Relaxed structures: In0.1875Ga0.8125P/ZnS0.25Se0.75 on In0.125Ga0.875P(110)

Each layer is strained to the substrate's lattice, and an alloy is one quasirandom cell.

Bulk ZnS0.25Se0.75, strained in its (110) plane (4 S, 12 Se and 16 Zn atoms), relaxed in r2SCAN+rVV10:
32
Lattice="7.7655 0 0 0 10.982 0 0 0 7.9869" pbc="T T T"
S 1.934 4.091 1.011
Se 5.83 4.084 1.012
Zn 0.061 5.464 0.998
Zn 3.819 5.455 1.004
S 1.927 9.61 1.007
Se 5.838 9.619 1.007
Zn 3.819 10.945 1.001
Zn 0.064 0.02 1.06
Zn 1.885 2.759 2.933
S 0.035 1.342 2.987
Se 3.854 1.344 2.988
Zn 5.886 2.666 2.993
Se 0.034 6.865 2.982
Se 3.848 6.867 2.982
Zn 5.824 8.239 2.989
Zn 1.941 8.361 2.995
Zn 0.07 0.029 4.929
Se 1.935 4.082 4.98
Se 5.83 4.081 4.978
Zn 0.006 5.52 4.993
Zn 3.876 5.513 4.987
S 1.926 9.609 4.983
Se 5.837 9.618 4.983
Zn 3.812 10.954 4.989
Se 0.031 1.334 6.995
Se 3.851 1.339 6.996
Zn 5.827 2.723 6.99
Se 0.034 6.867 7.002
Se 3.85 6.87 7.002
Zn 5.831 8.255 6.994
Zn 1.935 8.372 6.989
Zn 1.937 2.814 7.052

A superlattice of the two layers (26 Ga, 6 In, 32 P, 8 S, 24 Se and 32 Zn atoms), relaxed in r2SCAN:
128
Lattice="7.7655 0 0 0 10.982 0 0 0 31.6392" pbc="T T T"
P 1.945 3.962 1.02
P 5.823 3.959 1.007
P 2.032 9.538 1.014
In 0.002 5.483 1.1
In 3.883 5.492 1.08
P 5.732 9.545 1.05
In 0.002 10.969 1.1
Ga 3.877 10.935 1.161
P 3.883 1.41 3.026
Ga 1.961 2.79 3.041
Ga 5.805 2.794 3.035
Ga 1.954 8.317 3.03
P 0 1.497 3.094
P 3.884 6.979 3.094
P 7.764 7 3.088
Ga 5.81 8.322 3.053
Ga 0.001 0.064 4.944
Ga 3.881 5.551 4.949
P 1.94 9.705 4.943
Ga 3.881 0.056 4.954
P 1.954 4.193 4.955
P 5.81 4.194 4.951
Ga 0 5.553 4.951
P 5.825 9.709 4.957
P 0.001 1.476 6.801
P 0.001 6.996 6.812
P 3.882 6.972 6.804
P 3.881 1.395 6.888
Ga 1.959 2.773 6.856
Ga 5.806 2.771 6.85
Ga 1.956 8.319 6.854
Ga 5.809 8.316 6.858
Ga 3.881 0.04 8.849
In 0 0.06 8.876
P 1.941 3.986 8.864
P 5.825 3.987 8.856
In 0 5.548 8.865
In 3.882 5.547 8.876
P 2.031 9.574 8.862
P 5.733 9.578 8.856
P 3.884 1.378 10.816
Ga 1.959 2.756 10.862
Ga 5.805 2.764 10.857
P 3.885 6.973 10.944
P 7.763 7.007 10.908
Ga 1.959 8.319 10.869
Ga 5.806 8.329 10.859
P 7.763 1.463 10.959
P 1.948 4.203 12.745
P 5.817 4.2 12.749
Ga 0.003 0.061 12.835
Ga 3.879 0.061 12.768
Ga 0.004 5.562 12.766
Ga 3.879 5.562 12.813
P 1.942 9.697 12.792
P 5.823 9.694 12.784
Ga 5.83 2.724 14.591
Ga 1.937 2.766 14.61
Ga 1.937 8.243 14.645
Ga 5.827 8.196 14.604
P 0.016 1.432 14.734
P 3.869 1.434 14.668
P 0.014 6.896 14.698
P 3.868 6.905 14.733
Zn 3.813 0.017 16.502
Zn 0.067 5.499 16.54
Zn 0.068 0.068 16.607
S 1.934 4.059 16.607
Zn 3.815 5.486 16.564
S 1.93 9.588 16.625
Se 5.834 9.607 16.618
Se 5.831 4.07 16.65
Zn 1.885 2.706 18.536
S 0.035 1.288 18.613
Se 3.851 1.282 18.591
Zn 5.883 2.604 18.614
Se 0.035 6.819 18.598
Se 3.847 6.821 18.609
Zn 5.823 8.194 18.601
Zn 1.941 8.318 18.618
Zn 0.069 10.961 20.545
Se 1.935 4.028 20.586
Se 5.83 4.031 20.591
Zn 0.008 5.471 20.605
Zn 3.875 5.459 20.601
S 1.927 9.563 20.603
Se 5.836 9.57 20.597
Zn 3.812 10.909 20.603
Se 0.029 1.285 22.604
Se 3.853 1.287 22.618
Zn 5.826 2.677 22.607
Se 0.032 6.816 22.617
Se 3.849 6.819 22.612
Zn 5.829 8.203 22.611
Zn 1.934 8.32 22.603
Zn 1.938 2.759 22.664
S 1.934 4.039 24.608
Se 5.829 4.033 24.618
Zn 0.061 5.411 24.599
Zn 3.819 5.401 24.594
S 1.928 9.56 24.605
Se 5.837 9.563 24.617
Zn 0.062 10.947 24.646
Zn 3.821 10.895 24.618
Zn 1.885 2.714 26.535
S 0.034 1.303 26.553
Se 3.853 1.297 26.612
Zn 5.885 2.62 26.604
Se 0.038 6.801 26.59
Se 3.845 6.811 26.565
Zn 5.826 8.174 26.599
Zn 1.94 8.306 26.587
Zn 3.879 5.428 28.545
Zn 0.063 10.945 28.46
Se 1.937 4.007 28.606
Se 5.828 4.008 28.612
Zn 0.004 5.451 28.603
S 1.928 9.567 28.559
Se 5.84 9.563 28.588
Zn 3.822 10.892 28.609
Se 0.01 1.318 30.481
Se 0.014 6.917 30.544
Se 3.872 6.878 30.491
Zn 1.961 8.397 30.616
Se 3.876 1.231 30.671
Zn 1.959 2.743 30.708
Zn 5.809 2.727 30.698
Zn 5.808 8.338 30.711
